Relaxed crystal structures

Sn13O10F6 (C2/c), relaxed in r2SCAN:
{"group": "C2/c", "cell": {"a": 14.868, "b": 7.437, "c": 22.221, "beta": 94.62}, "sites": [["Sn", "4e", 0, 0.138, 0.25], ["Sn", "8f", 0.0385, 0.2235, 0.0197], ["Sn", "8f", 0.0934, 0.114, 0.6333], ["Sn", "8f", 0.0963, 0.2964, 0.7977], ["Sn", "8f", 0.1366, 0.029, 0.4081], ["Sn", "8f", 0.1679, 0.3764, 0.1539], ["Sn", "8f", 0.2288, 0.4101, 0.9443], ["O", "8f", 0.006, 0.0404, 0.9415], ["O", "8f", 0.0288, -0.0544, 0.3204], ["O", "8f", 0.1375, 0.1474, 0.1011], ["O", "8f", 0.1689, 0.1679, 0.9821], ["O", "8f", 0.1956, 0.2024, 0.8631], ["F", "8f", 0.0359, 0.4019, 0.8686], ["F", "8f", 0.1341, 0.0411, 0.2248], ["F", "8f", 0.1762, 0.509, 0.5698]]}

LuSnF7 (P21/c), relaxed in r2SCAN:
{"group": "P2_1/c", "cell": {"a": 8.757, "b": 5.509, "c": 11.825, "beta": 117.46}, "sites": [["Lu", "4e", 0.1858, 0.2417, 0.2657], ["Sn", "4e", 0.2714, 0.7427, 0.0431], ["F", "4e", 0.0194, 0.7423, 0.9454], ["F", "4e", 0.0313, 0.5832, 0.7336], ["F", "4e", 0.2553, 0.542, 0.1758], ["F", "4e", 0.2727, 0.0255, 0.1453], ["F", "4e", 0.2759, 0.0595, 0.4541], ["F", "4e", 0.2914, 0.547, 0.4163], ["F", "4e", 0.477, 0.2246, 0.3603]]}

Ca3Sn2O7 (Cmc21), relaxed in r2SCAN:
{"group": "Cmc2_1", "cell": {"a": 19.661, "b": 5.561, "c": 5.72}, "sites": [["Ca", "4a", 0, 0.2362, 0], ["Ca", "8b", 0.1916, 0.2416, 0.1119], ["Sn", "8b", 0.1003, 0.2512, 0.555], ["O", "4a", 0, 0.3542, 0.5934], ["O", "8b", 0.0783, 0.0521, 0.255], ["O", "8b", 0.1212, 0.4483, 0.8524], ["O", "8b", 0.2003, 0.16, 0.5185]]}

ZnSnO3 (R3c), relaxed in r2SCAN:
{"group": "R3c", "cell": {"a": 5.27, "c": 14.02}, "sites": [["Zn", "6a", 0, 0, 0], ["Sn", "6a", 0, 0, 0.2179], ["O", "18b", 0.0358, 0.3569, 0.2876]]}

SnNb2O6 (C2/c), relaxed in r2SCAN:
{"group": "C2/c", "cell": {"a": 17.168, "b": 4.892, "c": 5.586, "beta": 91.4}, "sites": [["Sn", "4e", 0, 0.2273, 0.25], ["Nb", "8f", 0.1699, 0.2407, 0.6749], ["O", "8f", 0.0729, 0.0804, 0.5931], ["O", "8f", 0.1435, 0.4605, 0.9267], ["O", "8f", 0.2192, 0.0607, 0.3508]]}
